Relaxed point defects in Sr2ZrTiN4 (P4mm)

Each is one defect in a periodic cell, named by the atoms that it adds and removes. Nearby atoms may have rearranged, and its site needn't be the most stable one. Unless it was free, the lattice is the bulk crystal's, which may come from another functional.

One interstitial N atom (N33Sr16Ti8Zr8, charge +2, atomic moments summing to 0.7 μB), loosely relaxed in r2SCAN:
65
Lattice="-7.9152 -7.9152 0 7.9152 -7.9152 0 0 -7.9152 8.0288" pbc="T T T"
Sr -2.196 -13.656 0.932
Sr -5.75 -10.079 0.933
Sr 2.082 -13.702 0.952
Sr 5.776 -10.004 0.954
Sr -1.995 -9.861 0.999
Sr 1.955 -9.887 1.003
Sr -1.985 -5.932 1.004
Sr 1.93 -5.931 0.997
N 0.473 -16.178 1.055
N -0.495 -15.455 1.058
N -3.966 -11.86 1.212
N -0.009 -11.915 1.197
N 3.953 -11.869 1.17
N -4.005 -7.894 1.196
N -0.003 -7.91 1.156
N 3.986 -7.9 1.195
N -0.003 -3.879 1.196
Zr -3.973 -11.861 3.238
Zr -0.019 -11.886 3.215
Zr 3.943 -11.86 3.202
Zr -3.992 -7.907 3.215
Zr -0.015 -7.903 3.166
Zr 3.964 -7.899 3.217
Zr -0.011 -3.92 3.214
Zr -0.017 -15.82 3.336
N 1.963 -11.871 4.049
N 5.918 -11.852 4.048
N -0.017 -9.884 4.033
N -1.999 -7.905 4.023
N 1.964 -7.9 4.022
N -0.012 -5.922 4.036
N -0.019 -17.772 4.123
N -1.975 -15.821 4.124
N 1.937 -15.816 4.12
N -0.014 -13.867 4.124
N -3.966 -13.839 4.091
N 3.933 -13.838 4.06
N -5.955 -11.852 4.083
N -1.994 -11.867 4.082
N -3.98 -9.88 4.095
N 3.95 -9.884 4.058
Ti 5.914 -13.834 4.642
Ti 1.962 -9.887 4.643
Ti -2.011 -17.806 4.708
Ti 1.969 -17.806 4.719
Ti -5.958 -13.839 4.666
Ti -2.01 -13.831 4.72
Ti 1.97 -13.83 4.706
Ti -1.998 -9.884 4.666
Sr -0.023 -7.903 6.407
N -2.018 -17.826 6.526
N 1.973 -17.806 6.535
N -5.973 -13.864 6.492
N -2.011 -13.822 6.536
N 1.989 -13.818 6.524
N 5.916 -13.831 6.459
Sr -3.983 -11.857 6.541
Sr 3.934 -11.861 6.509
N -1.967 -9.862 6.491
N 1.967 -9.889 6.461
Sr -0.023 -19.807 6.581
Sr -4.006 -15.825 6.58
Sr -0.026 -15.817 6.619
Sr 3.962 -15.819 6.581
Sr -0.018 -11.838 6.581

One interstitial N atom (N33Sr16Ti8Zr8, charge -2, atomic moments summing to 0.7 μB), loosely relaxed in r2SCAN:
65
Lattice="-7.9152 -7.9152 0 7.9152 -7.9152 0 0 -7.9152 8.0288" pbc="T T T"
Sr 1.98 -13.65 0.873
Sr -2.027 -13.878 0.965
Sr -1.974 -9.881 0.957
Sr 1.969 -9.877 1.013
Sr 5.91 -9.877 0.954
Sr -5.946 -9.813 0.981
Sr -1.957 -5.963 0.97
Sr 1.962 -5.904 0.979
N -0.291 -15.876 1.112
N -3.978 -11.839 1.148
N -3.696 -7.957 1.108
N 0.027 -3.922 1.145
N -0.035 -11.897 1.188
N 3.986 -11.895 1.186
N 0.034 -7.924 1.168
N 3.92 -7.929 1.173
N 1.969 -15.079 2.717
Zr 0.061 -15.77 3.127
Zr -4.033 -7.856 3.13
Zr -3.985 -11.851 3.167
Zr -0.025 -11.881 3.214
Zr 3.976 -11.878 3.212
Zr -0.019 -7.918 3.187
Zr 3.963 -7.919 3.192
Zr 0.02 -3.931 3.167
N 0.045 -17.764 3.975
N -3.983 -13.852 3.985
N -5.943 -11.889 4.039
N -2.032 -11.848 4.038
N 1.972 -11.837 3.959
N 5.977 -11.84 4.033
N -4.01 -9.855 3.964
N 1.968 -7.943 3.998
N 0.009 -5.932 3.969
N -1.984 -15.808 4.074
N -0.032 -9.898 4.069
N 3.973 -9.895 4.076
N -1.987 -7.892 4.079
N -0.064 -13.8 4.196
N 4.013 -13.795 4.182
Ti -1.953 -17.786 4.642
Ti -5.947 -13.861 4.606
Ti -2.027 -9.872 4.64
Ti 1.967 -9.889 4.643
Ti 1.97 -13.875 4.655
Ti -1.999 -13.848 4.669
Ti 5.937 -13.847 4.665
Ti 1.972 -17.817 4.761
N 1.985 -15.87 4.774
N -5.951 -13.898 6.422
N -1.931 -17.807 6.465
Sr 0.011 -15.788 6.528
Sr 3.923 -15.778 6.536
N -2.028 -13.836 6.503
N 5.979 -13.832 6.497
N 1.983 -13.693 6.534
Sr -0.001 -11.875 6.547
Sr 3.929 -11.872 6.547
N -2.04 -9.897 6.463
N 1.972 -9.877 6.477
Sr -0.026 -19.796 6.56
N 1.972 -18.028 6.589
Sr -3.929 -15.83 6.557
Sr -3.953 -11.881 6.555
Sr -0.047 -7.918 6.559

One interstitial Sr atom (N32Sr17Ti8Zr8, charge +2), loosely relaxed in r2SCAN:
65
Lattice="-7.9152 -7.9152 0 7.9152 -7.9152 0 0 -7.9152 8.0288" pbc="T T T"
Sr 1.971 -13.966 0.953
Sr -1.95 -13.857 0.97
Sr -2.006 -9.894 0.971
Sr 5.945 -9.893 0.969
Sr -5.926 -9.784 0.952
Sr -1.992 -5.938 0.97
N -0.06 -7.92 1.107
N 4.04 -7.909 1.109
N 0.025 -15.84 1.216
N 0.013 -12.003 1.194
N 3.962 -12.007 1.197
N -3.952 -11.754 1.198
Sr 1.986 -10.431 1.165
N -3.954 -7.909 1.214
Sr 1.977 -5.4 1.166
N 0.012 -3.818 1.196
Zr 0.031 -7.918 3.136
Zr 3.934 -7.917 3.139
Zr -0.009 -15.831 3.231
Zr -0.014 -11.967 3.218
Zr 3.984 -11.962 3.221
Zr -3.931 -11.786 3.222
Zr -3.937 -7.917 3.229
Zr -0.014 -3.868 3.221
N -3.989 -13.821 3.927
N 0.036 -9.931 3.921
N 3.927 -9.928 3.927
N 0.036 -5.904 3.92
N 1.983 -11.936 3.996
N -5.933 -11.813 3.996
N 1.98 -7.916 4.044
N -2.03 -15.832 4.059
N 1.984 -15.831 4.089
N -1.974 -11.876 4.079
N 5.94 -11.873 4.078
N -1.916 -7.916 4.059
N -0.029 -17.77 4.185
N -0.028 -13.893 4.185
N 3.996 -13.893 4.179
N -3.92 -9.855 4.179
Ti -2.059 -17.826 4.641
Ti -5.938 -13.824 4.61
Ti -2.058 -13.839 4.641
Ti 6.019 -13.836 4.638
Ti -1.897 -9.912 4.639
Ti 1.978 -9.924 4.609
Ti 1.979 -17.786 4.73
Ti 1.979 -13.877 4.732
Sr -0.469 -15.829 6.381
Sr 4.425 -15.836 6.374
N -5.932 -13.837 6.433
N 1.976 -9.91 6.432
N -2.105 -17.797 6.469
Sr -4.053 -15.837 6.535
N -2.111 -13.866 6.469
N 6.068 -13.868 6.466
N -1.839 -9.88 6.466
Sr 0.092 -7.912 6.532
Sr -0.014 -19.8 6.56
N 1.983 -17.906 6.57
N 1.991 -13.758 6.572
Sr -3.948 -11.875 6.561
Sr -0.013 -11.874 6.561
Sr 3.967 -11.864 6.559
Sr 1.985 -15.833 7.849

One interstitial Zr atom (N32Sr16Ti8Zr9, charge +4), relaxed in r2SCAN:
65
Lattice="-7.9152 -7.9152 0 7.9152 -7.9152 0 0 -7.9152 8.0288" pbc="T T T"
Sr -2.02 -13.812 0.988
Sr -1.945 -9.926 0.99
Sr 5.904 -9.939 0.988
Sr 1.972 -9.772 0.995
Sr 1.984 -6.059 0.996
Sr -1.959 -5.906 0.989
N 0.307 -15.826 1.055
N -4.236 -7.913 1.057
N -0.088 -7.911 1.216
N 4.061 -7.922 1.212
Sr 1.975 -13.285 1.274
N -3.956 -12.03 1.253
N 0.006 -11.707 1.256
N 3.96 -11.708 1.255
Sr -5.946 -10.458 1.266
N 0.009 -4.133 1.253
Zr 0.116 -15.831 3.161
Zr -4.078 -7.915 3.166
Zr -0.075 -7.918 3.224
Zr 4.042 -7.917 3.22
Zr -3.948 -12.003 3.277
Zr -0.007 -11.737 3.28
Zr 3.97 -11.743 3.279
Zr -0.006 -4.093 3.278
N 0.079 -17.862 3.882
N 0.077 -13.799 3.889
N 3.878 -13.802 3.898
N -4.04 -9.943 3.89
N 1.983 -7.919 3.886
N -1.838 -15.831 4.045
N -2.116 -7.916 4.037
N -5.936 -12.026 4.145
N -1.98 -11.87 4.095
N 5.939 -11.877 4.095
N 1.98 -11.72 4.138
N 1.974 -15.829 4.193
N -3.91 -13.941 4.261
N -0.044 -9.805 4.28
N 4.009 -9.808 4.266
N -0.041 -6.029 4.274
Ti 1.975 -17.882 4.675
Ti -1.86 -17.828 4.654
Ti -1.863 -13.835 4.655
Ti 1.975 -13.779 4.677
Ti 5.815 -13.841 4.657
Ti -2.102 -9.906 4.657
Ti -5.938 -13.987 4.762
Ti 1.977 -9.756 4.763
Sr -3.434 -15.833 6.378
Sr -0.527 -7.919 6.398
N 1.975 -17.879 6.49
N -1.802 -17.818 6.479
N -1.803 -13.843 6.48
N 1.972 -13.778 6.491
N 5.76 -13.848 6.481
N -2.16 -9.898 6.481
Sr -0.02 -19.8 6.608
Sr 0.104 -15.833 6.584
Sr 3.849 -15.829 6.588
Sr -3.951 -11.895 6.607
Sr -0.025 -11.862 6.609
Sr 3.967 -11.858 6.608
N -5.925 -14.108 6.678
N 1.992 -9.628 6.679
Zr -5.922 -15.826 7.888

One interstitial Ti atom (N32Sr16Ti9Zr8, charge +4), loosely relaxed in r2SCAN:
65
Lattice="-7.9152 -7.9152 0 7.9152 -7.9152 0 0 -7.9152 8.0288" pbc="T T T"
Sr 1.986 -13.973 0.963
Sr -1.944 -13.802 0.957
Sr -2.017 -9.957 0.955
Sr 5.983 -9.942 0.955
Sr -5.941 -9.774 0.962
N 0.426 -7.916 0.975
N 3.565 -7.918 0.973
Sr -2.029 -5.879 0.955
N -0.1 -15.825 1.181
N 0.018 -12.046 1.224
N 3.959 -12.03 1.222
N -3.958 -11.71 1.223
Sr 1.972 -10.41 1.2
N -3.835 -7.922 1.177
Sr 1.979 -5.425 1.202
N 0.018 -3.796 1.225
Zr 0.144 -7.919 3.101
Zr 3.819 -7.916 3.103
Zr -0.079 -15.832 3.191
Zr 0.008 -12.009 3.249
Zr 3.961 -12.005 3.247
Zr -3.954 -11.746 3.248
Zr -3.862 -7.917 3.187
Zr 0.008 -3.825 3.25
N 1.986 -15.831 3.842
N -4.043 -13.807 3.848
N 0.088 -9.946 3.84
N 3.873 -9.941 3.846
N 0.087 -5.89 3.84
N -2.127 -15.832 3.968
N -1.975 -11.877 4.049
N 5.94 -11.871 4.049
N -1.822 -7.917 3.98
N 4.007 -13.946 4.244
N 1.983 -12.037 4.161
N -5.932 -11.712 4.161
N -3.908 -9.803 4.242
N 1.978 -7.917 4.158
N -0.037 -17.714 4.256
N -0.036 -13.949 4.256
Ti -2.097 -17.816 4.619
Ti -5.937 -13.777 4.647
Ti -2.096 -13.847 4.619
Ti 6.055 -13.843 4.617
Ti 1.979 -9.972 4.648
Ti -1.86 -9.906 4.616
Ti 1.98 -17.645 4.757
Ti 1.98 -14.02 4.761
N -2.158 -17.816 6.443
Sr -0.476 -15.83 6.396
Sr 4.441 -15.832 6.378
N -2.156 -13.845 6.443
N 6.118 -13.839 6.442
N -1.798 -9.91 6.44
N -5.939 -13.785 6.462
N 1.979 -9.963 6.463
Sr 0.101 -7.919 6.547
Sr -0.026 -19.778 6.571
Sr -4.056 -15.83 6.551
Sr -3.943 -11.857 6.571
Sr -0.024 -11.882 6.569
Sr 3.974 -11.892 6.57
N 1.992 -17.431 6.681
N 1.994 -14.233 6.684
Ti 1.996 -15.833 7.86

N in place of one Sr atom (N33Sr15Ti8Zr8, charge +1), loosely relaxed in r2SCAN:
64
Lattice="-7.9152 -7.9152 0 7.9152 -7.9152 0 0 -7.9152 8.0288" pbc="T T T"
Sr -2.128 -10.045 0.893
Sr 2.13 -10.042 0.9
N -0.018 -7.916 0.876
Sr -2.128 -5.786 0.903
Sr 2.13 -5.786 0.909
Sr -1.954 -13.878 0.965
Sr 1.952 -13.878 0.962
Sr -5.967 -9.861 0.965
Sr 5.965 -9.861 0.962
N 0.003 -15.829 1.212
N -3.952 -11.874 1.168
N 3.964 -11.867 1.17
N 0.018 -11.799 1.158
N -3.871 -7.915 1.16
N 3.905 -7.913 1.151
N 0.018 -4.026 1.154
Zr -3.955 -11.872 3.198
Zr 3.96 -11.873 3.2
Zr 0.006 -11.85 3.177
Zr -3.933 -7.914 3.181
Zr -0.006 -7.914 3.222
Zr 3.944 -7.914 3.169
Zr 0.006 -3.983 3.174
Zr 0.004 -15.83 3.263
N 0.006 -17.843 4.031
N -2.01 -15.829 4.026
N 2.012 -15.829 4.022
N -3.963 -13.856 4.043
N 3.973 -13.852 4.046
N 0.006 -13.818 4.033
N -5.938 -11.886 4.039
N -1.974 -11.861 4.03
N 1.977 -11.859 4.041
N 5.942 -11.883 4.029
N -3.94 -9.892 4.044
N 0.004 -9.851 4.018
N 3.951 -9.887 4.042
N -1.94 -7.914 4.02
N 1.937 -7.915 3.984
N 0.003 -5.978 4.02
Ti -1.967 -17.797 4.665
Ti 1.968 -17.8 4.673
Ti -1.966 -13.862 4.669
Ti 1.967 -13.859 4.679
Ti -5.93 -13.848 4.655
Ti 5.929 -13.844 4.663
Ti -1.986 -9.9 4.663
Ti 1.985 -9.897 4.656
Sr -0.003 -19.706 6.546
N -2.092 -17.928 6.474
N 2.103 -17.932 6.479
Sr -3.873 -15.83 6.549
Sr 3.875 -15.832 6.544
N -5.944 -13.875 6.471
N 5.95 -13.859 6.479
N -2.091 -13.733 6.479
N 2.103 -13.729 6.485
Sr -0.002 -11.956 6.545
Sr -3.962 -11.875 6.501
Sr 3.955 -11.871 6.5
N -1.963 -9.888 6.479
N 1.971 -9.871 6.472
Sr -0.005 -7.916 6.602
N -0.032 -15.827 7.742

N in place of one Sr atom (N33Sr15Ti8Zr8, charge -1), loosely relaxed in r2SCAN:
64
Lattice="-7.9152 -7.9152 0 7.9152 -7.9152 0 0 -7.9152 8.0288" pbc="T T T"
Sr -2.121 -13.617 0.93
Sr -5.712 -10.038 0.923
Sr 5.886 -9.926 0.943
Sr 1.996 -9.91 0.995
Sr -1.917 -9.845 0.965
Sr -1.991 -5.913 0.999
Sr 1.972 -5.928 0.972
N 0.445 -16.279 1.1
N -0.438 -15.382 1.098
N 0.047 -7.881 1.147
N -3.944 -11.86 1.202
N -0.135 -11.712 1.207
N 4.155 -11.693 1.163
N -3.789 -8.071 1.206
N 4.031 -7.864 1.166
N 0.055 -3.891 1.165
Zr 3.984 -11.848 3.148
Zr 0.066 -15.772 3.247
Zr 0.023 -11.865 3.187
Zr -3.918 -11.837 3.232
Zr -3.951 -7.893 3.187
Zr 0.018 -7.899 3.165
Zr 4.024 -7.884 3.188
Zr 0.026 -3.893 3.187
N 2.012 -7.898 3.944
N -3.91 -13.824 4.042
N 3.998 -13.818 4.044
N -5.913 -11.826 4.02
N 2.015 -11.831 4.036
N 5.96 -11.832 4.024
N 0.025 -9.877 4.046
N 4 -9.866 4.021
N -1.963 -7.893 4.031
N 0.014 -5.904 3.95
N 0.033 -17.743 4.082
N -1.911 -15.795 4.064
N -1.946 -11.853 4.085
N -3.939 -9.861 4.091
N 1.997 -15.799 4.156
N 0.034 -13.833 4.151
Ti -5.922 -13.832 4.578
Ti 5.961 -13.811 4.628
Ti 2.014 -9.863 4.627
Ti -1.952 -17.776 4.673
Ti 2.006 -17.789 4.703
Ti -1.959 -13.82 4.702
Ti 2.02 -13.806 4.679
Ti -1.951 -9.861 4.675
N -5.954 -13.856 6.36
N 5.97 -13.788 6.447
N 2.054 -9.869 6.446
N -1.966 -17.784 6.486
N 2.004 -17.823 6.529
N -1.988 -13.828 6.53
N 2.046 -13.783 6.504
Sr 3.997 -11.828 6.476
N -1.919 -9.832 6.494
Sr 0.021 -15.802 6.587
Sr 4.002 -15.805 6.556
Sr 0.02 -11.818 6.556
Sr 0.07 -7.832 6.581
Sr 0.092 -19.856 6.68
Sr -4.047 -15.728 6.679
Sr -4.043 -11.949 6.664

N in place of one Sr atom (N33Sr15Ti8Zr8, charge -3), loosely relaxed in r2SCAN:
64
Lattice="-7.9152 -7.9152 0 7.9152 -7.9152 0 0 -7.9152 8.0288" pbc="T T T"
Sr -2.092 -13.703 0.979
Sr -5.793 -10.032 0.966
Sr 2.023 -9.869 0.994
Sr -1.946 -9.834 0.959
Sr 6.009 -9.786 0.972
Sr 1.952 -5.952 0.966
Sr -1.943 -5.902 0.988
N 0.352 -16.497 1.096
N -0.621 -15.45 1.092
N -3.929 -11.857 1.188
N 4.17 -11.673 1.167
N -0.092 -11.595 1.197
N -3.701 -7.991 1.192
N 0.052 -7.885 1.188
N 3.857 -7.849 1.172
N 0.065 -4.067 1.172
Zr 0.051 -15.795 3.104
Zr 3.991 -11.838 3.14
Zr 0.041 -11.85 3.164
Zr -3.91 -11.828 3.207
Zr -3.933 -7.877 3.159
Zr 0.017 -7.896 3.214
Zr 3.993 -7.892 3.187
Zr 0.025 -3.919 3.184
N -1.921 -15.805 4.037
N -3.911 -13.823 4.01
N 4.001 -13.813 4.034
N -5.906 -11.826 3.99
N 2.015 -11.828 4.034
N 5.959 -11.833 4.027
N 3.991 -9.868 4.041
N 2.008 -7.892 4.009
N 0.019 -5.899 4.01
N 0.034 -17.753 4.077
N 2.004 -15.801 4.09
N 0.029 -13.832 4.086
N -1.937 -11.85 4.058
N -3.93 -9.854 4.058
N 0.026 -9.88 4.069
N -1.967 -7.884 4.071
Ti -5.907 -13.816 4.611
Ti 2.006 -13.822 4.639
Ti -1.941 -17.769 4.66
Ti 1.999 -17.775 4.666
Ti -1.945 -13.829 4.659
Ti 5.961 -13.807 4.656
Ti -1.951 -9.859 4.676
Ti 2.014 -9.864 4.654
N -5.896 -13.804 6.392
N -1.947 -17.775 6.478
N 2.007 -17.797 6.502
Sr 0.014 -15.807 6.534
N -1.969 -13.825 6.495
N 2.024 -13.812 6.473
N 5.934 -13.754 6.473
Sr 3.999 -11.821 6.493
N -1.966 -9.875 6.489
N 2.075 -9.902 6.471
Sr 4.005 -15.812 6.562
Sr 0.009 -11.82 6.567
Sr 0.106 -19.859 6.706
Sr -4.027 -15.732 6.7
Sr -3.984 -11.894 6.677
Sr 0.123 -7.787 6.773

N in place of one Sr atom (N33Sr15Ti8Zr8, charge -2, atomic moments summing to 0.6 μB), loosely relaxed in r2SCAN:
64
Lattice="-7.9152 -7.9152 0 7.9152 -7.9152 0 0 -7.9152 8.0288" pbc="T T T"
Sr -2.096 -13.65 0.959
Sr -5.735 -10.02 0.956
Sr 2.013 -9.879 0.997
Sr 5.95 -9.862 0.957
Sr -1.929 -9.835 0.958
Sr -1.962 -5.905 1.001
Sr 1.967 -5.934 0.978
N 0.376 -16.408 1.102
N -0.562 -15.447 1.105
N -3.939 -11.863 1.195
N -0.119 -11.656 1.2
N 4.173 -11.674 1.163
N -3.748 -8.033 1.199
N 0.049 -7.881 1.164
N 3.928 -7.855 1.166
N 0.054 -3.986 1.163
Zr 3.991 -11.841 3.143
Zr 0.056 -15.785 3.183
Zr 0.036 -11.852 3.175
Zr -3.916 -11.834 3.22
Zr -3.937 -7.883 3.174
Zr 0.018 -7.897 3.19
Zr 4.002 -7.888 3.185
Zr 0.028 -3.914 3.182
N -1.918 -15.798 4.046
N -3.912 -13.824 4.027
N 4.002 -13.814 4.039
N -5.911 -11.829 4.007
N 2.019 -11.826 4.034
N 5.961 -11.833 4.029
N 3.996 -9.866 4.032
N 2.008 -7.896 3.979
N 0.016 -5.904 3.983
N 0.031 -17.751 4.068
N 2.005 -15.802 4.117
N 0.031 -13.828 4.108
N -1.94 -11.851 4.069
N -3.934 -9.858 4.075
N 0.027 -9.876 4.064
N -1.962 -7.889 4.058
Ti -5.916 -13.826 4.604
Ti 5.963 -13.809 4.645
Ti 2.015 -9.862 4.646
Ti -1.946 -17.771 4.663
Ti 2.002 -17.781 4.679
Ti -1.951 -13.825 4.678
Ti 2.012 -13.814 4.653
Ti -1.95 -9.86 4.677
N -5.926 -13.83 6.386
N -1.951 -17.776 6.478
N 2.004 -17.812 6.511
N -1.976 -13.829 6.511
N 2.035 -13.798 6.484
N 5.953 -13.77 6.465
Sr 4.001 -11.819 6.484
N -1.937 -9.853 6.495
N 2.066 -9.884 6.466
Sr 0.018 -15.805 6.552
Sr 4.002 -15.808 6.556
Sr 0.021 -11.825 6.556
Sr 0.099 -19.849 6.686
Sr -4.031 -15.726 6.686
Sr -4.009 -11.919 6.669
Sr 0.082 -7.812 6.674

N in place of one Sr atom (N33Sr15Ti8Zr8, charge +2, atomic moments summing to 0.7 μB), loosely relaxed in r2SCAN:
64
Lattice="-7.9152 -7.9152 0 7.9152 -7.9152 0 0 -7.9152 8.0288" pbc="T T T"
Sr 1.962 -5.942 0.916
Sr -1.965 -13.856 0.979
Sr -5.948 -9.871 0.979
Sr -1.994 -9.901 1.018
Sr 1.967 -9.924 0.982
Sr 5.926 -9.896 1.012
Sr -2.023 -5.942 0.981
N -0.161 -15.984 1.147
N -3.992 -11.895 1.204
N -0.162 -11.722 1.156
N 4.117 -11.729 1.156
N -3.804 -8.061 1.156
N 0.031 -7.9 1.207
N 3.925 -7.904 1.206
N 0.031 -3.982 1.205
Zr 0 -15.827 3.163
Zr -3.967 -11.868 3.214
Zr 0 -11.89 3.168
Zr 3.945 -11.887 3.166
Zr -3.973 -7.913 3.169
Zr -0.007 -7.931 3.216
Zr 3.949 -7.935 3.216
Zr -0.006 -3.954 3.215
N -0.004 -17.805 4.042
N -1.992 -15.833 4.037
N 1.966 -15.847 4.046
N -1.994 -11.882 4.036
N 1.97 -11.865 4.046
N 5.93 -11.881 4.038
N -3.974 -9.892 4.047
N -0.006 -9.909 4.046
N -1.987 -7.917 4.034
N -4.016 -13.859 4.076
N -0.035 -13.86 4.053
N 3.971 -13.856 4.051
N 3.945 -9.909 4.055
N 0.041 -5.942 4.086
N -5.949 -11.912 4.157
N 1.966 -7.887 4.156
Ti -5.949 -13.857 4.549
Ti -1.989 -17.813 4.646
Ti 1.966 -13.856 4.625
Ti -1.994 -9.903 4.641
Ti 1.965 -17.79 4.686
Ti -1.987 -13.857 4.67
Ti 5.912 -13.858 4.669
Ti 1.965 -9.923 4.684
N 1.973 -13.858 6.446
N -1.984 -17.816 6.474
N 1.967 -17.805 6.505
N -2.009 -13.858 6.491
N 5.939 -13.858 6.489
N -1.99 -9.904 6.469
N 1.965 -9.911 6.503
Sr -0.136 -19.673 6.612
Sr -3.849 -15.966 6.612
Sr 0.002 -15.812 6.571
Sr 3.919 -15.816 6.569
Sr 0.001 -11.907 6.567
Sr 3.919 -11.902 6.571
Sr -3.853 -11.755 6.614
Sr -0.144 -8.047 6.603
N -5.951 -13.873 6.684
N -5.939 -13.933 7.839

N in place of one Zr atom (N33Sr16Ti8Zr7, charge +1), loosely relaxed in r2SCAN:
64
Lattice="-7.9152 -7.9152 0 7.9152 -7.9152 0 0 -7.9152 8.0288" pbc="T T T"
Sr -2.124 -13.713 0.986
Sr 2.121 -13.703 0.972
Sr -5.799 -10.041 0.982
Sr 5.791 -10.028 0.987
Sr -1.946 -9.868 0.994
Sr 1.93 -9.869 0.973
Sr -1.951 -5.959 0.966
Sr 1.933 -5.956 0.984
N -0.013 -15.819 1.17
N 0.003 -11.976 1.202
N -3.946 -11.869 1.165
N 3.966 -11.872 1.171
N -4.07 -7.915 1.204
N 0.014 -7.912 1.181
N 4.037 -7.913 1.193
N 0 -3.854 1.202
N 0.005 -15.834 2.317
Zr -3.952 -11.871 3.207
Zr 0 -11.904 3.229
Zr 3.964 -11.87 3.213
Zr -3.99 -7.917 3.23
Zr 0.001 -7.915 3.184
Zr 3.988 -7.915 3.221
Zr 0.002 -3.925 3.229
N -3.961 -13.846 4.041
N 3.967 -13.849 4.048
N -5.928 -11.881 4.031
N 1.985 -11.865 4.033
N -3.946 -9.897 4.05
N 0.004 -9.894 4.048
N 3.953 -9.896 4.044
N -1.981 -7.914 4.033
N 0.002 -5.934 4.048
N -1.982 -11.864 4.054
N 5.934 -11.88 4.054
N 1.982 -7.916 4.057
N 0.004 -17.859 4.235
N -2.025 -15.832 4.198
N 0.007 -13.806 4.224
N 2.036 -15.83 4.286
Ti -1.956 -17.779 4.705
Ti 1.953 -17.796 4.708
Ti -1.954 -13.881 4.692
Ti 1.953 -13.864 4.713
Ti -5.934 -13.846 4.653
Ti 5.929 -13.846 4.657
Ti -1.984 -9.898 4.657
Ti 1.981 -9.9 4.657
Sr 0.004 -15.831 6.333
Sr -0.002 -7.915 6.394
N 2.017 -17.861 6.536
N -2.007 -17.824 6.537
N -5.956 -13.866 6.492
N 5.962 -13.877 6.497
N -2.002 -13.836 6.523
N 2.015 -13.801 6.54
Sr -3.958 -11.883 6.521
Sr 3.955 -11.867 6.516
N -1.951 -9.868 6.497
N 1.962 -9.878 6.497
Sr -0.008 -19.794 6.579
Sr -3.977 -15.826 6.57
Sr 3.962 -15.833 6.583
Sr -0.009 -11.869 6.577

N in place of one Zr atom (N33Sr16Ti8Zr7, charge -1), loosely relaxed in r2SCAN:
64
Lattice="-7.9152 -7.9152 0 7.9152 -7.9152 0 0 -7.9152 8.0288" pbc="T T T"
Sr -2.116 -13.72 0.97
Sr 2.11 -13.712 0.965
Sr -5.807 -10.032 0.972
Sr 5.798 -10.023 0.972
Sr -1.952 -9.863 0.966
Sr 1.943 -9.861 0.964
Sr -1.955 -5.965 0.971
Sr 1.944 -5.965 0.98
N -3.95 -11.873 1.137
N 3.965 -11.871 1.139
N -0.005 -15.824 1.19
N 0.007 -11.997 1.189
N -4.083 -7.915 1.185
N 0.017 -7.913 1.178
N 4.087 -7.914 1.19
N 0.005 -3.831 1.185
N 0.006 -15.83 2.337
Zr -3.955 -11.874 3.185
Zr 0.002 -11.905 3.237
Zr 3.962 -11.869 3.188
Zr -3.993 -7.915 3.235
Zr 0.003 -7.913 3.184
Zr 3.99 -7.914 3.234
Zr 0.002 -3.924 3.232
N -3.97 -13.835 4.031
N 3.974 -13.834 4.025
N -5.92 -11.885 4.017
N -1.995 -11.855 4.021
N 1.995 -11.859 4.019
N 5.922 -11.888 4.02
N -3.938 -9.91 4.024
N 3.942 -9.907 4.031
N -1.973 -7.914 4.044
N 1.974 -7.915 4.049
N 0.002 -9.887 4.05
N 0.002 -5.939 4.052
N 0.001 -17.917 4.282
N -2.084 -15.829 4.278
N 2.085 -15.829 4.277
N 0.002 -13.746 4.278
Ti -5.929 -13.842 4.642
Ti 5.925 -13.842 4.642
Ti -1.989 -9.902 4.644
Ti 1.985 -9.902 4.646
Ti -1.95 -17.777 4.692
Ti 1.946 -17.778 4.691
Ti -1.949 -13.881 4.693
Ti 1.946 -13.88 4.698
Sr -0.007 -15.831 6.238
Sr -0.005 -7.914 6.375
N -2.017 -17.85 6.535
N 2.028 -17.852 6.534
N -5.948 -13.864 6.486
N 5.956 -13.87 6.485
N -2.014 -13.809 6.536
N 2.026 -13.808 6.542
Sr -3.961 -11.871 6.498
Sr 3.955 -11.873 6.495
N -1.957 -9.875 6.486
N 1.966 -9.88 6.49
Sr -0.007 -19.78 6.563
Sr -3.952 -15.83 6.563
Sr 3.95 -15.832 6.56
Sr -0.006 -11.878 6.559

N in place of one Zr atom (N33Sr16Ti8Zr7, charge -3, atomic moments summing to 1.2 μB), loosely relaxed in r2SCAN:
64
Lattice="-7.9152 -7.9152 0 7.9152 -7.9152 0 0 -7.9152 8.0288" pbc="T T T"
N -0.007 -15.83 0.594
Sr -1.939 -13.891 0.986
Sr 1.941 -13.9 0.983
Sr -1.985 -9.911 1.006
Sr 1.973 -9.894 1.005
Sr 5.982 -9.856 0.986
Sr -5.982 -9.846 0.984
Sr -1.997 -5.919 1.007
Sr 1.985 -5.936 1.006
N 0.012 -11.99 1.211
N -3.955 -11.869 1.15
N 3.959 -11.868 1.151
N -4.056 -7.919 1.208
N 0.009 -7.91 1.154
N 4.088 -7.919 1.215
N 0.011 -3.846 1.211
N 0.039 -15.818 1.864
Zr -3.955 -11.874 3.179
Zr 3.961 -11.87 3.18
Zr 0 -7.914 3.151
Zr 0.003 -11.919 3.263
Zr -4.005 -7.914 3.261
Zr 4.006 -7.914 3.264
Zr 0.003 -3.909 3.263
N -3.969 -13.834 4.023
N 3.968 -13.831 4.011
N -5.919 -11.882 4.01
N -1.997 -11.863 4.01
N 1.997 -11.861 4.01
N 5.918 -11.88 4.011
N -3.947 -9.913 4.011
N -0.002 -9.895 4.013
N 3.947 -9.909 4.023
N -1.983 -7.915 4.012
N 1.977 -7.914 4.005
N -0.002 -5.934 4.013
N 0.001 -17.945 4.423
N -2.11 -15.829 4.415
N 2.122 -15.829 4.432
N 0.001 -13.712 4.426
Ti -5.917 -13.827 4.625
Ti 5.909 -13.826 4.624
Ti -2.006 -9.918 4.624
Ti 1.999 -9.916 4.626
Ti -1.948 -17.776 4.743
Ti 1.943 -17.775 4.745
Ti -1.948 -13.883 4.744
Ti 1.943 -13.884 4.746
Sr -0.005 -15.83 6.273
Sr -0.006 -7.915 6.269
N -5.929 -13.839 6.454
N 5.927 -13.839 6.454
N -1.99 -9.904 6.453
N 1.989 -9.903 6.456
Sr -0.009 -19.766 6.58
N -2.054 -17.88 6.586
N 2.062 -17.892 6.587
Sr -3.948 -15.828 6.576
Sr 3.929 -15.827 6.582
N -2.051 -13.778 6.587
N 2.06 -13.766 6.588
Sr -3.959 -11.874 6.57
Sr -0.009 -11.888 6.579
Sr 3.956 -11.873 6.571
